Relaxed structures from a DFT study of a free-standing (100) film of 6 cation layers cut from antipolar orthorhombic (Pbca) HfO2; indexed on a 10.0 × 5.2 × 5.0 Å cell, with 1 × (O replaced by 2 F) on each face per 26 Å² cell

They can include metastable forms, forms that only their symmetry keeps from distorting, and reference structures, such as a clean host or a free molecule. Many lattices were held, and may come from another functional. Learned potentials proposed many of the starting structures, and made any amorphous part.

A film (4 F, 12 Hf and 22 O atoms), relaxed in r2SCAN+rVV10:
38
Lattice="5.0416 0 0 0 5.2154 0 0 0 29.5" pbc="T T F"
F 4.45 1.857 6.997
O 2.125 3.611 7.632
F 4.623 4.543 7.605
Hf 3.741 2.826 8.478
Hf 1.269 4.973 8.713
O 2.544 1.269 9.403
O 0.003 1.379 9.576
O 5.036 3.877 9.933
O 2.506 3.992 10.112
Hf 3.821 0.215 10.918
Hf 1.28 2.421 10.902
O 3.153 1.944 11.844
O 0.671 0.635 11.853
O 0.644 3.252 12.641
O 3.207 4.571 12.691
Hf 3.81 2.79 13.601
Hf 1.3 5.021 13.601
O 5.041 1.232 14.51
O 2.514 1.353 14.523
O 2.537 3.84 14.991
O 0.022 3.961 14.978
Hf 3.767 0.182 15.9
Hf 1.235 2.413 15.901
O 4.371 1.964 16.81
O 1.892 0.645 16.861
O 1.865 3.243 17.648
O 4.424 4.551 17.658
Hf 3.756 2.822 18.583
Hf 1.256 5.028 18.599
O 0.03 1.385 19.389
O 2.541 1.27 19.569
O 2.532 3.987 19.925
O 5.033 3.877 20.099
Hf 1.266 2.366 20.789
Hf 3.836 0.218 21.023
O 0.408 1.006 21.87
F 2.953 1.936 21.898
F 3.123 4.465 22.503

A film (4 F, 12 Hf and 22 O atoms), relaxed in r2SCAN+rVV10:
38
Lattice="5.0416 0 0 0 5.2154 0 0 0 29.4" pbc="T T F"
F 4.454 1.863 6.996
O 2.129 3.621 7.628
F 4.627 4.551 7.597
Hf 3.744 2.836 8.475
Hf 1.272 4.983 8.706
O 2.546 1.279 9.396
O 0.006 1.388 9.573
O 5.038 3.888 9.927
O 2.508 4.004 10.108
Hf 3.824 0.225 10.914
Hf 1.282 2.431 10.896
O 3.156 1.957 11.832
O 0.669 0.65 11.856
O 0.646 3.268 12.632
O 3.206 4.586 12.688
Hf 3.815 2.8 13.589
Hf 1.299 5.032 13.602
O 5.04 1.249 14.52
O 2.517 1.372 14.511
O 2.542 3.845 14.984
O 0.022 3.962 14.97
Hf 3.762 0.177 15.889
Hf 1.248 2.414 15.905
O 1.872 0.643 16.827
O 4.434 1.934 16.873
O 4.4 4.553 17.611
O 1.907 3.275 17.653
Hf 3.759 2.778 18.582
Hf 1.216 5 18.591
O 2.495 1.305 19.423
O 5.019 1.204 19.612
O 5.024 3.783 19.874
O 2.491 3.936 20.118
Hf 1.27 2.334 20.813
Hf 3.731 0.188 21.041
O 2.225 1.056 21.941
F 4.709 1.837 21.972
F 4.612 4.372 22.404

A film (4 F, 12 Hf and 22 O atoms), relaxed in r2SCAN+rVV10:
38
Lattice="5.0416 0 0 0 5.2154 0 0 0 29.3" pbc="T T F"
F 2.954 1.763 6.994
F 2.858 4.442 7.421
O 0.3 3.664 7.454
Hf 3.837 2.795 8.355
Hf 1.257 4.941 8.581
O 0.036 1.327 9.279
O 2.543 1.173 9.521
O 2.549 3.812 9.782
O 0.033 3.914 9.972
Hf 3.81 0.171 10.813
Hf 1.311 2.392 10.804
O 0.618 0.671 11.749
O 3.171 1.949 11.778
O 3.134 4.545 12.524
O 0.658 3.255 12.565
Hf 3.813 2.786 13.5
Hf 1.279 5.023 13.496
O 5.028 1.244 14.426
O 2.51 1.362 14.418
O 2.536 3.852 14.874
O 0.013 3.97 14.882
Hf 3.75 0.178 15.801
Hf 1.243 2.416 15.804
O 1.863 0.648 16.736
O 4.429 1.938 16.775
O 4.392 4.557 17.523
O 1.904 3.279 17.551
Hf 3.753 2.778 18.487
Hf 1.211 5 18.497
O 2.489 1.307 19.328
O 5.014 1.205 19.517
O 5.02 3.781 19.779
O 2.486 3.935 20.022
Hf 1.265 2.334 20.719
Hf 3.726 0.189 20.945
O 2.22 1.055 21.846
F 4.702 1.838 21.877
F 4.612 4.374 22.306
